Relaxed structures from a DFT study of these cases:
- MoCl5 adsorbed on a full inhibitor layer of (dimethylamino)dimethyl(octyl)silane (bound by SiMe2(nOct)(NMe2) + H* → SiC10H23* + C2H7N; 2.7 per nm²) on amorphous Al2O3 with 7.2 OH per nm²
- the reaction O-[C10H23Si]* + MoCl5 → O-MoCl4* + [C10H23Si]Cl at a full inhibitor layer of (dimethylamino)dimethyl(octyl)silane (bound by SiMe2(nOct)(NMe2) + H* → SiC10H23* + C2H7N; 2.7 per nm²) on amorphous Al2O3 with 7.2 OH per nm²
- the reaction O-H* + MoCl5 → O-MoCl4* + HCl at a full inhibitor layer of (dimethylamino)dimethyl(octyl)silane (bound by SiMe2(nOct)(NMe2) + H* → SiC10H23* + C2H7N; 2.7 per nm²) on amorphous Al2O3 with 7.2 OH per nm²
- MoCl5 adsorbed on a full inhibitor layer of (dimethylamino)dimethyl(octyl)silane (bound by SiMe2(nOct)(NMe2) + H* → SiC10H23* + C2H7N; 2.7 per nm²), less one molecule per cell, on amorphous Al2O3 with 7.2 OH per nm²
- the reaction MoCl5 → MoCl4* + Cl* at a full inhibitor layer of (dimethylamino)dimethyl(octyl)silane (bound by SiMe2(nOct)(NMe2) + H* → SiC10H23* + C2H7N; 2.7 per nm²), less one molecule per cell, on amorphous Al2O3 with 7.2 OH per nm²
- the reaction O-H* + MoCl5 → O-MoCl4* + HCl at a full inhibitor layer of (dimethylamino)dimethyl(octyl)silane (bound by SiMe2(nOct)(NMe2) + H* → SiC10H23* + C2H7N; 2.7 per nm²), less one molecule per cell, on amorphous Al2O3 with 7.2 OH per nm²
- the reaction O-[C10H23Si]* + MoCl5 → O-MoCl4* + [C10H23Si]Cl at a full inhibitor layer of (dimethylamino)dimethyl(octyl)silane (bound by SiMe2(nOct)(NMe2) + H* → SiC10H23* + C2H7N; 2.7 per nm²), less one molecule per cell, on amorphous Al2O3 with 7.2 OH per nm²

They can include metastable forms and reference structures, such as a clean host or a free molecule. Learned potentials proposed many of the starting structures, and made any amorphous part.

A slab (Al36C30H80O61Si3), relaxed in r2SCAN+rVV10 with the first 52 atoms held:
210
Lattice="10.3634 0 0 -0.0736 10.699 0 0 0 35" pbc="T T F"
H 0.559 4.656 6
H 9.607 0.713 6.199
H 5.632 10.403 6.731
O 0.467 5.129 6.829
O 9.748 10.666 6.761
H 9.216 6.821 7.071
O 5.081 10.394 7.52
H 5.85 3.325 7.611
H 1.074 0.032 7.696
O 8.667 6.339 7.703
O 9.895 2.857 7.856
O 7.309 9.059 7.923
O 7.394 1.112 8.008
O 5.21 2.731 8.013
O 2.407 3.369 8.13
Al 9.449 4.684 8.081
Al 1.776 5.05 8.104
O 2.843 6.349 8.106
Al 8.641 10.293 8.097
O 1.708 0.529 8.281
Al 1.059 2.227 8.485
Al 5.694 1.061 8.626
O 7.882 4.029 8.639
O 9.609 8.793 8.656
Al 8.473 2.212 8.85
Al 5.698 9.097 8.78
Al 8.071 7.672 8.858
O 3.776 9.044 9.201
Al 3.864 3.176 9.336
O 0.419 4.942 9.326
O 9.387 0.712 9.424
Al 3.141 7.388 9.432
O 4.031 1.361 9.509
O 6.329 7.542 9.528
Al 2.936 10.63 9.5
O 5.972 10.427 9.972
Al 6.879 4.149 10.114
O 0.801 2.328 10.245
O 5.134 4.168 10.174
Al 10.305 8.272 10.16
O 1.593 7.613 10.329
O 9.011 7.104 10.36
O 7.605 2.534 10.503
O 2.728 4.054 10.619
Al 0.226 0.58 10.739
O 4.096 6.629 10.674
Al 0.954 4.024 10.781
O 1.936 10.629 10.955
O 7.274 5.504 11.122
Al 5.875 6.843 11.183
O 9.971 9.604 11.252
Al 4.009 4.947 11.604
Al 5.886 10.126 11.645
Al 8.887 5.93 11.697
O 10.039 4.535 11.94
Al 8.018 1.816 12.087
Al 1.991 7.274 12.084
O 9.743 1.318 12.218
O 6.375 8.454 12.195
O 2.466 5.647 12.546
O 4.386 10.525 12.513
O 6.886 0.561 12.577
O 5.239 5.966 12.614
O 0.268 7.436 12.668
Al 2.545 10.387 12.701
O 4.523 3.562 12.763
Al 10.08 9.131 12.897
O 2.733 8.53 13.08
O 7.655 3.125 13.188
O 2.302 1.416 13.332
O 8.6 5.924 13.505
O 0.869 10.215 13.549
Al 0.385 1.194 13.728
Al 3.492 2.584 13.816
Al 6.021 3.324 13.782
Al 9.639 4.337 13.792
Al 7.064 8.513 13.877
O 8.816 8.618 13.975
Al 5.329 0.23 14.056
O 0.287 2.904 14.35
Al 2.257 5.352 14.287
Al 5.136 6.129 14.318
Al 9.964 7.033 14.441
O 5.066 1.91 14.498
O 0.53 5.497 14.478
H 1.242 3.251 14.639
O 2.603 3.733 14.764
O 3.496 6.545 14.834
O 6.49 7.145 14.8
O 6.608 9.997 14.795
O 6.053 4.707 14.907
O 3.848 9.995 14.926
O 9.387 0.915 14.954
Al 2.861 8.3 14.957
Al 7.639 5.623 15.099
O 1.012 8 15.213
O 8.656 4.14 15.355
Al 8.015 10.67 15.699
Al 9.171 2.518 15.884
O 8.86 6.744 15.933
H 3.81 10.154 15.882
H 0.914 8.078 16.172
H 8.544 7.583 16.318
O 7.594 1.598 16.381
H 0.891 5.157 16.604
H 2.622 1.943 16.683
O 3.084 8.407 16.716
O 8.414 9.5 16.898
H 7.007 1.805 17.111
H 4.375 5.747 17.228
H 5.818 6.748 17.235
O 10.152 2.528 17.283
H 0.678 0.166 17.361
C 1.191 5.003 17.639
H 5.898 9.516 17.611
C 2.624 2.28 17.723
H 3.492 2.935 17.844
H 2.205 5.383 17.777
C 4.937 6.469 17.832
H 1.249 9.264 17.75
Si 1.024 3.197 18.104
Si 3.933 8.052 18.054
C 0.581 10.054 18.093
H 7.162 4.948 18.223
H 5.808 3.836 18.342
H 0.52 5.611 18.251
H 2.761 1.404 18.361
H 9.328 7.073 18.436
C 5.142 9.443 18.398
Si 9.172 9.556 18.367
H 4.627 10.406 18.488
C 6.349 4.622 18.888
H 1.012 10.446 19.019
C 5.402 5.795 19.124
C 9.016 7.856 19.131
H 8.775 1.131 19.157
H 5.674 9.275 19.34
H 1.957 7.253 19.36
H 7.979 7.648 19.416
H 7.416 0.073 19.532
C 8.51 0.132 19.529
C 2.824 7.889 19.554
H 4.526 5.447 19.683
H 5.901 6.524 19.777
C 0.631 3.178 19.94
H 7.628 3.222 19.901
H 2.454 8.862 19.883
H 4.407 2.753 20.008
H 9.943 3.489 20.003
H 9.633 7.764 20.03
C 6.973 4.061 20.165
H 1.623 5.08 20.173
H 5.723 1.645 20.345
H 0.669 2.171 20.373
H 3.377 7.451 20.39
H 7.624 4.831 20.598
H 2.7 0.997 20.75
C 5.098 2.429 20.794
C 1.478 4.163 20.753
H 2.484 3.758 20.915
H 10.134 0.029 20.965
C 8.964 10.655 20.959
H 3.93 10.56 21.095
C 5.985 3.589 21.23
H 8.735 9.644 21.318
C 3.409 0.676 21.517
H 8.66 1.973 21.595
H 5.356 4.424 21.562
C 4.301 1.832 21.949
H 10.156 4.777 21.922
H 1.542 6.587 21.897
H 7.381 0.84 21.994
C 8.472 0.957 21.958
H 6.552 3.277 22.114
C 0.859 4.57 22.087
H 2.835 0.269 22.353
H 3.694 2.618 22.414
H 4.998 1.493 22.725
C 1.504 5.818 22.679
H 0.896 3.737 22.8
H 2.548 5.613 22.949
H 8.339 3.414 23.308
C 9.042 0.782 23.363
H 10.1 1.075 23.364
H 1.238 8.439 23.47
H 10.058 6.48 23.614
H 8.948 10.415 23.62
C 0.755 6.386 23.876
H 7.503 5.697 24.114
H 7.216 1.318 24.349
C 8.447 3.08 24.346
C 1.273 7.747 24.322
C 8.282 1.565 24.431
H 9.468 3.354 24.64
H 2.331 7.667 24.602
H 0.797 5.68 24.715
H 6.431 3.556 24.893
C 7.609 5.341 25.143
H 0.951 10.421 25.07
C 7.443 3.83 25.212
H 9.794 8.419 25.195
H 8.594 1.231 25.427
H 8.597 5.646 25.494
C 0.486 8.345 25.481
H 6.865 5.857 25.752
C 1.002 9.714 25.902
H 2.045 9.657 26.222
H 7.536 3.493 26.25
H 0.521 7.657 26.334
H 0.422 10.13 26.727

A slab (Al36C30Cl5H80MoO61Si3, net moment 1 μB), relaxed in r2SCAN+rVV10 with the first 52 atoms held:
216
Lattice="10.3634 0 0 -0.0736 10.699 0 0 0 35" pbc="T T F"
H 0.559 4.656 6
H 9.607 0.713 6.199
H 5.632 10.403 6.731
O 0.467 5.129 6.829
O 9.748 10.666 6.761
H 9.216 6.821 7.071
O 5.081 10.394 7.52
H 5.85 3.325 7.611
H 1.074 0.032 7.696
O 8.667 6.339 7.703
O 9.895 2.857 7.856
O 7.309 9.059 7.923
O 7.394 1.112 8.008
O 5.21 2.731 8.013
O 2.407 3.369 8.13
Al 9.449 4.684 8.081
Al 1.776 5.05 8.104
O 2.843 6.349 8.106
Al 8.641 10.293 8.097
O 1.708 0.529 8.281
Al 1.059 2.227 8.485
Al 5.694 1.061 8.626
O 7.882 4.029 8.639
O 9.609 8.793 8.656
Al 8.473 2.212 8.85
Al 5.698 9.097 8.78
Al 8.071 7.672 8.858
O 3.776 9.044 9.201
Al 3.864 3.176 9.336
O 0.419 4.942 9.326
O 9.387 0.712 9.424
Al 3.141 7.388 9.432
O 4.031 1.361 9.509
O 6.329 7.542 9.528
Al 2.936 10.63 9.5
O 5.972 10.427 9.972
Al 6.879 4.149 10.114
O 0.801 2.328 10.245
O 5.134 4.168 10.174
Al 10.305 8.272 10.16
O 1.593 7.613 10.329
O 9.011 7.104 10.36
O 7.605 2.534 10.503
O 2.728 4.054 10.619
Al 0.226 0.58 10.739
O 4.096 6.629 10.674
Al 0.954 4.024 10.781
O 1.936 10.629 10.955
O 7.274 5.504 11.122
Al 5.875 6.843 11.183
O 9.971 9.604 11.252
Al 4.009 4.947 11.604
Al 5.907 10.104 11.635
Al 8.887 5.933 11.683
O 10.033 4.554 11.908
Al 8.027 1.802 12.08
Al 2.008 7.267 12.096
O 9.74 1.292 12.242
O 6.404 8.435 12.178
O 4.411 10.495 12.494
O 6.908 0.533 12.578
O 2.499 5.638 12.603
O 5.238 5.97 12.613
O 0.281 7.431 12.659
Al 2.569 10.4 12.702
O 4.476 3.598 12.783
Al 10.117 9.135 12.899
O 7.648 3.142 13.135
O 2.721 8.547 13.087
O 2.345 1.429 13.321
O 8.623 5.923 13.494
O 0.877 10.238 13.575
Al 6.024 3.343 13.725
Al 9.65 4.334 13.749
Al 0.387 1.205 13.776
Al 3.522 2.567 13.845
Al 7.101 8.489 13.853
Al 5.387 0.208 14.025
O 8.847 8.631 13.98
O 0.387 2.963 14.1
Al 5.143 6.147 14.316
O 5.114 1.899 14.393
Al 2.299 5.387 14.359
Al 9.984 7.02 14.422
O 0.564 5.482 14.459
H 1.165 3.251 14.617
O 6.531 7.121 14.767
O 6.641 9.944 14.783
O 6.066 4.703 14.871
O 3.515 6.628 14.869
O 3.879 10.012 14.911
O 2.803 3.769 14.998
Al 2.827 8.378 14.997
O 9.387 1.033 15.054
Al 7.65 5.611 15.08
O 0.988 8.001 15.187
O 8.675 4.107 15.302
Al 8.035 10.636 15.701
H 3.745 10.316 15.824
O 8.888 6.715 15.9
Al 8.859 2.518 16.046
H 0.87 8.204 16.127
O 7.346 1.515 16.196
H 8.593 7.53 16.338
Cl 1.648 1.396 16.497
H 6.551 1.715 16.708
H 5.336 7.309 16.776
O 2.82 8.644 16.77
O 8.533 9.59 16.977
Cl 4.592 1.943 17.228
Mo 2.706 3.358 17.218
Cl 1.006 4.847 17.197
Cl 4.224 5.026 17.41
H 6.015 8.794 17.399
H 6.721 4.226 17.479
O 9.325 2.67 17.696
H 7.974 5.469 17.715
C 5.391 7.936 17.66
H 0.306 7.564 18.069
C 7.394 4.686 18.208
Si 3.671 8.482 18.156
H 5.915 7.366 18.426
H 9.12 6.821 18.47
Si 8.962 9.332 18.557
C 9.777 7.659 18.693
H 4.667 10.69 18.782
H 10.171 0.851 18.947
Si 8.533 3.388 18.935
H 2.327 6.502 18.906
H 0.854 10.207 18.857
H 6.759 5.155 18.962
C 3.834 10.08 19.127
H 2.933 10.696 19.088
H 6.632 1.798 19.242
C 10.245 10.513 19.261
Cl 2.389 2.968 19.399
C 2.873 7.31 19.403
H 6.682 10.001 19.403
H 0.061 4.801 19.645
H 10.112 7.529 19.726
C 7.473 9.313 19.699
H 4.611 6.116 19.824
H 7.037 8.316 19.758
C 7.447 2.185 19.861
H 2.119 7.888 19.956
C 9.681 4.194 20.178
H 4.023 9.841 20.178
H 8.002 1.334 20.256
C 3.883 6.71 20.386
H 6.984 2.697 20.71
H 10.245 3.416 20.706
H 8.336 5.82 20.675
H 7.776 9.584 20.711
C 10.247 10.406 20.794
H 4.464 7.503 20.877
H 2.423 5.255 20.995
H 1.38 1.306 21.064
H 10.194 9.354 21.11
H 9.4 0.159 21.173
H 4.663 4.217 21.175
C 8.95 5.075 21.196
H 4.951 2.033 21.448
C 3.258 5.802 21.446
H 1.945 10.417 21.426
C 1.13 0.348 21.53
H 0.238 6.402 21.574
H 8.249 4.467 21.782
C 4.251 4.795 22.013
H 5.785 10.488 22.061
C 9.885 5.805 22.153
H 3.756 1.11 22.322
H 2.821 6.403 22.254
C 4.724 1.61 22.432
H 9.475 1.817 22.434
H 5.101 5.32 22.467
H 2.726 3.403 22.619
H 8.574 7.456 22.583
H 0.127 5.071 22.701
C 5.793 0.59 22.801
H 6.779 1.062 22.864
C 0.792 0.582 23.003
C 3.64 3.846 23.038
H 0.481 2.71 23.054
C 9.151 6.704 23.138
C 10.254 1.798 23.207
H 0.218 10.388 23.399
C 4.588 2.725 23.466
H 1.705 0.708 23.597
H 0.433 8.023 23.57
H 5.578 3.152 23.675
H 8.415 6.108 23.694
H 5.584 0.135 23.774
H 8.029 3.181 23.908
H 3.325 4.424 23.913
C 10.08 7.401 24.123
H 4.245 2.285 24.409
C 9.576 1.849 24.567
H 0.317 6.647 24.648
H 8.741 9.012 24.627
H 8.945 0.958 24.681
H 9.361 3.983 24.713
C 8.72 3.095 24.756
C 9.342 8.254 25.147
H 10.327 1.792 25.364
H 0.575 9.616 25.614
H 8.626 7.623 25.688
H 7.251 2.23 26.092
C 7.93 3.086 26.056
C 10.264 8.939 26.149
H 7.33 3.991 26.171
H 0.539 8.184 26.62
H 8.864 10.473 26.777
H 8.596 3.015 26.919
C 9.505 9.708 27.222
H 8.865 9.04 27.802
H 10.183 10.207 27.916

A slab (Al36C30H80O61Si3), relaxed in r2SCAN+rVV10 with the first 52 atoms held:
210
Lattice="10.3634 0 0 -0.0736 10.699 0 0 0 35" pbc="T T F"
H 0.559 4.656 6
H 9.607 0.713 6.199
H 5.632 10.403 6.731
O 0.467 5.129 6.829
O 9.748 10.666 6.761
H 9.216 6.821 7.071
O 5.081 10.394 7.52
H 5.85 3.325 7.611
H 1.074 0.032 7.696
O 8.667 6.339 7.703
O 9.895 2.857 7.856
O 7.309 9.059 7.923
O 7.394 1.112 8.008
O 5.21 2.731 8.013
O 2.407 3.369 8.13
Al 9.449 4.684 8.081
Al 1.776 5.05 8.104
O 2.843 6.349 8.106
Al 8.641 10.293 8.097
O 1.708 0.529 8.281
Al 1.059 2.227 8.485
Al 5.694 1.061 8.626
O 7.882 4.029 8.639
O 9.609 8.793 8.656
Al 8.473 2.212 8.85
Al 5.698 9.097 8.78
Al 8.071 7.672 8.858
O 3.776 9.044 9.201
Al 3.864 3.176 9.336
O 0.419 4.942 9.326
O 9.387 0.712 9.424
Al 3.141 7.388 9.432
O 4.031 1.361 9.509
O 6.329 7.542 9.528
Al 2.936 10.63 9.5
O 5.972 10.427 9.972
Al 6.879 4.149 10.114
O 0.801 2.328 10.245
O 5.134 4.168 10.174
Al 10.305 8.272 10.16
O 1.593 7.613 10.329
O 9.011 7.104 10.36
O 7.605 2.534 10.503
O 2.728 4.054 10.619
Al 0.226 0.58 10.739
O 4.096 6.629 10.674
Al 0.954 4.024 10.781
O 1.936 10.629 10.955
O 7.274 5.504 11.122
Al 5.875 6.843 11.183
O 9.971 9.604 11.252
Al 4.009 4.947 11.604
Al 8.901 5.95 11.713
Al 5.925 10.189 11.725
O 10.074 4.567 11.929
Al 8.14 1.825 12.034
Al 1.97 7.267 12.077
O 9.842 1.322 12.212
O 6.334 8.409 12.193
O 7.192 0.471 12.468
O 2.502 5.624 12.565
O 5.211 5.835 12.639
O 0.215 7.391 12.646
Al 2.488 10.304 12.641
O 4.397 10.499 12.699
O 2.718 8.571 12.857
Al 9.991 9.095 12.877
O 4.842 3.13 13.142
O 7.955 3.208 13.131
O 2.237 1.312 13.313
O 8.606 5.9 13.531
Al 9.575 4.241 13.727
O 0.751 10.13 13.689
Al 0.366 1.174 13.751
Al 7.032 8.463 13.862
Al 3.564 2.263 13.979
Al 6.408 3.219 14.01
O 8.781 8.555 13.998
Al 2.236 5.259 14.257
O 0.281 2.868 14.368
Al 5.159 6.026 14.356
Al 9.985 6.982 14.441
Al 4.73 10.408 14.44
O 0.544 5.45 14.504
H 1.641 3.249 14.724
O 2.613 3.606 14.716
O 6.398 9.9 14.689
O 6.475 7.105 14.821
H 1 8.919 14.832
O 9.218 1.014 15.011
O 6.147 4.689 14.986
O 3.489 6.334 14.998
Al 7.686 5.632 15.147
O 4.315 1.201 15.156
O 1.04 7.995 15.208
O 6.661 1.92 15.269
Al 7.624 0.388 15.442
O 8.685 4.135 15.401
O 3.686 9.29 15.432
H 5.686 1.7 15.508
Al 9.512 2.629 15.787
Al 2.741 7.778 15.764
O 8.921 6.706 15.969
H 3.671 9.735 16.297
H 8.654 7.509 16.427
H 0.793 5.491 17.029
O 7.592 10.517 17.052
O 10.163 2.514 17.347
H 0.137 9.07 17.326
H 0.283 0.145 17.427
H 2.213 4.483 17.412
O 2.793 7.768 17.445
C 1.295 4.922 17.815
C 10.26 9.937 17.948
H 8.23 4.487 18.152
H 7.755 7.582 18.17
H 4.958 9.733 18.419
Si 8.438 10.039 18.358
Si 0.149 3.625 18.504
H 1.58 5.63 18.595
H 5.427 6.733 18.712
C 7.834 8.355 18.938
H 0.499 9.854 18.855
H 3.397 10.415 18.921
C 8.906 4.445 19.013
H 4.101 5.625 18.971
Si 3.31 7.934 18.979
C 4.123 9.618 19.119
C 4.536 6.566 19.332
H 9.062 5.471 19.352
H 6.841 8.45 19.387
H 8.463 1.516 19.508
H 1.806 2.137 19.476
H 0.917 7.815 19.648
H 8.501 7.961 19.712
C 8.219 0.49 19.805
H 8.388 3.908 19.81
C 1.015 2.755 19.923
H 7.144 0.493 20.036
H 4.521 9.799 20.122
C 1.87 7.816 20.181
H 0.311 2.05 20.378
H 5.929 4.53 20.39
H 6.999 5.904 20.449
H 2.389 4.294 20.6
H 10.092 0.152 20.831
C 4.954 6.399 20.797
H 1.921 6.898 20.769
C 6.138 5.45 20.948
H 1.856 8.653 20.886
C 1.605 3.65 21.021
H 0.159 5.247 20.999
C 9.019 0.108 21.054
H 5.221 7.368 21.239
H 8.752 9.763 21.331
H 4.098 6.032 21.374
H 4.604 3.126 21.541
C 0.563 4.52 21.713
H 3.355 0.93 21.757
H 2.104 3.03 21.775
H 8.679 2.036 21.946
H 10.075 3.895 22.014
H 6.07 2.435 22.204
C 8.73 0.989 22.266
H 4.814 0.173 22.396
H 7.463 4.551 22.372
C 6.518 5.108 22.386
C 5.141 2.952 22.48
C 3.919 0.737 22.675
H 7.732 0.746 22.655
H 1.987 5.829 22.673
H 10.112 6.946 22.677
C 1.074 5.277 22.931
H 6.723 6.034 22.937
H 0.313 1.377 23.106
C 5.48 4.281 23.147
H 3.308 0.099 23.316
H 4.559 4.859 23.287
C 9.766 0.825 23.376
C 4.3 2.04 23.365
H 9.988 10.469 23.429
C 0.033 6.247 23.475
H 3.396 2.576 23.674
H 1.367 4.565 23.714
H 9.484 5.691 23.727
H 8.218 3.027 24.06
H 5.862 4.082 24.155
H 4.852 1.823 24.288
H 1.383 7.625 24.428
H 9.452 8.645 24.447
H 9.843 3.341 24.639
C 9.274 1.271 24.749
C 0.493 7.037 24.69
C 8.938 2.753 24.841
H 8.384 0.683 25.01
C 9.781 7.966 25.241
H 10.029 1.032 25.505
H 0.813 6.344 25.479
H 8.901 7.374 25.512
H 7.563 5.059 25.555
C 8.37 3.149 26.198
H 0.748 9.394 26.186
H 7.408 2.645 26.343
C 8.197 4.654 26.348
H 9.163 5.16 26.283
C 10.252 8.769 26.445
H 9.468 9.425 26.826
H 9.03 2.776 26.989
H 7.746 4.919 27.306
H 0.197 8.107 27.258

A slab (Al36C30Cl4H79MoO61Si3, net moment 1 μB), relaxed in r2SCAN+rVV10 with the first 52 atoms held:
214
Lattice="10.3634 0 0 -0.0736 10.699 0 0 0 35" pbc="T T F"
H 0.559 4.656 6
H 9.607 0.713 6.199
H 5.632 10.403 6.731
O 0.467 5.129 6.829
O 9.748 10.666 6.761
H 9.216 6.821 7.071
O 5.081 10.394 7.52
H 5.85 3.325 7.611
H 1.074 0.032 7.696
O 8.667 6.339 7.703
O 9.895 2.857 7.856
O 7.309 9.059 7.923
O 7.394 1.112 8.008
O 5.21 2.731 8.013
O 2.407 3.369 8.13
Al 9.449 4.684 8.081
Al 1.776 5.05 8.104
O 2.843 6.349 8.106
Al 8.641 10.293 8.097
O 1.708 0.529 8.281
Al 1.059 2.227 8.485
Al 5.694 1.061 8.626
O 7.882 4.029 8.639
O 9.609 8.793 8.656
Al 8.473 2.212 8.85
Al 5.698 9.097 8.78
Al 8.071 7.672 8.858
O 3.776 9.044 9.201
Al 3.864 3.176 9.336
O 0.419 4.942 9.326
O 9.387 0.712 9.424
Al 3.141 7.388 9.432
O 4.031 1.361 9.509
O 6.329 7.542 9.528
Al 2.936 10.63 9.5
O 5.972 10.427 9.972
Al 6.879 4.149 10.114
O 0.801 2.328 10.245
O 5.134 4.168 10.174
Al 10.305 8.272 10.16
O 1.593 7.613 10.329
O 9.011 7.104 10.36
O 7.605 2.534 10.503
O 2.728 4.054 10.619
Al 0.226 0.58 10.739
O 4.096 6.629 10.674
Al 0.954 4.024 10.781
O 1.936 10.629 10.955
O 7.274 5.504 11.122
Al 5.875 6.843 11.183
O 9.971 9.604 11.252
Al 4.009 4.947 11.604
Al 8.902 5.938 11.703
Al 5.932 10.202 11.735
O 10.085 4.572 11.93
Al 8.173 1.814 12.036
Al 1.999 7.261 12.083
O 9.881 1.304 12.227
O 6.311 8.401 12.184
O 7.24 0.441 12.453
O 2.518 5.615 12.574
O 5.211 5.769 12.642
Al 2.501 10.279 12.635
O 0.259 7.408 12.672
O 2.804 8.558 12.818
O 4.419 10.533 12.764
Al 9.996 9.095 12.872
O 8.042 3.167 13.18
O 2.271 1.271 13.344
O 5.042 2.849 13.27
O 8.631 5.928 13.509
Al 9.596 4.257 13.747
O 0.823 10.07 13.658
Al 0.39 1.106 13.791
Al 7.03 8.441 13.835
Al 3.569 2.273 13.967
O 8.774 8.575 13.98
Al 6.535 3.075 14.179
Al 2.269 5.191 14.27
O 0.275 2.842 14.365
Al 5.161 5.968 14.361
Al 10.034 6.978 14.442
O 0.573 5.436 14.505
Al 4.748 10.356 14.486
H 1.197 3.154 14.646
O 2.701 3.589 14.692
O 6.411 9.885 14.677
O 6.465 7.086 14.794
H 1.077 8.894 14.82
O 9.344 0.854 14.954
O 6.202 4.662 14.969
O 3.506 6.283 15.036
Al 7.704 5.669 15.113
O 1.089 7.99 15.246
O 4.251 1.158 15.289
Al 7.755 0.211 15.441
O 7.135 1.914 15.436
O 8.716 4.207 15.384
O 3.829 9.121 15.467
Al 8.911 2.485 15.751
Al 2.759 7.697 15.846
O 8.927 6.766 15.943
H 8.623 7.608 16.306
H 4.156 9.31 16.371
Cl 1.712 1.037 16.719
H 1.329 3.868 16.939
O 7.853 10.087 16.934
Mo 3.813 1.619 17.199
Cl 4.836 3.554 17.178
H 0.527 5.38 17.337
O 9.386 2.306 17.389
O 2.841 7.668 17.542
H 0.219 9.075 17.726
C 0.878 4.435 17.757
Cl 5.083 10.631 17.782
H 7.86 4.827 17.875
H 8.054 7.147 18.248
H 0.138 0.002 18.408
H 6.49 7.95 18.379
Si 8.271 9.653 18.443
Si 9.816 3.441 18.481
H 1.662 4.644 18.485
C 10.129 9.659 18.532
C 7.523 7.959 18.743
C 8.3 4.485 18.816
H 3.776 5.14 18.929
H 5.043 6.333 19.119
H 0.356 6.928 19.073
Si 2.832 7.388 19.16
H 7.55 3.874 19.327
Cl 3.238 1.88 19.407
H 8.489 5.361 19.434
C 4.067 6.02 19.515
H 0.162 9.303 19.48
H 7.752 1.09 19.589
C 7.697 0.027 19.849
H 0.613 1.735 19.753
C 1.141 6.904 19.83
H 7.495 7.711 19.809
H 2.789 9.785 19.843
H 4.426 9.132 20.014
H 6.565 10.51 20.037
C 10.308 2.549 20.057
C 3.365 8.899 20.122
H 1.165 5.897 20.248
H 9.4 2.058 20.419
H 5.393 3.896 20.43
H 0.844 7.577 20.639
H 1.436 3.898 20.874
H 9.539 0.021 20.983
H 6.33 5.246 21.037
C 4.22 5.61 20.981
C 8.418 10.437 21.129
C 0.568 3.323 21.22
C 5.409 4.676 21.203
H 9.557 4.986 21.211
H 3.177 8.716 21.185
H 3.297 5.126 21.322
H 8.433 9.355 21.321
H 4.35 6.494 21.617
H 4.726 2.102 21.903
C 9.944 4.249 21.921
H 0.966 2.615 21.959
H 7.848 1.504 22.182
H 9.076 3.66 22.245
C 7.977 0.434 22.385
H 3.449 3.173 22.441
H 6.98 0.048 22.637
C 5.439 4.005 22.575
C 4.466 2.836 22.677
H 6.452 3.64 22.777
H 1.026 5.579 22.807
H 9.126 6.625 23.034
C 0.155 4.989 23.12
H 3.697 0.285 23.25
H 9.868 0.755 23.36
H 5.221 4.745 23.356
C 8.93 0.219 23.559
H 9.122 9.855 23.593
C 9.49 5.902 23.777
H 2.46 1.353 23.879
H 0.527 4.264 23.857
C 4.455 2.136 24.028
C 3.47 0.974 24.073
H 8.618 5.304 24.069
H 5.463 1.764 24.253
H 7.633 2.564 24.279
H 0.495 7.289 24.692
H 4.211 2.856 24.82
C 8.38 0.64 24.917
H 9.223 2.618 25.011
C 10.017 6.651 24.992
H 8.538 8.214 24.966
H 7.404 0.161 25.072
C 8.234 2.146 25.093
C 3.493 0.221 25.396
H 2.703 10.097 25.404
H 4.41 10.501 25.59
H 9.032 0.257 25.709
H 0.065 5.932 25.712
C 8.96 7.503 25.685
H 6.85 4.463 25.799
H 8.13 6.861 25.997
H 3.248 0.884 26.23
C 7.596 2.527 26.423
H 6.609 2.056 26.491
C 7.459 4.032 26.599
H 8.437 4.519 26.565
H -0.042 8.924 26.596
C 9.509 8.255 26.89
H 8.191 2.109 27.242
H 8.74 8.858 27.375
H 6.991 4.29 27.551
H 9.908 7.561 27.634
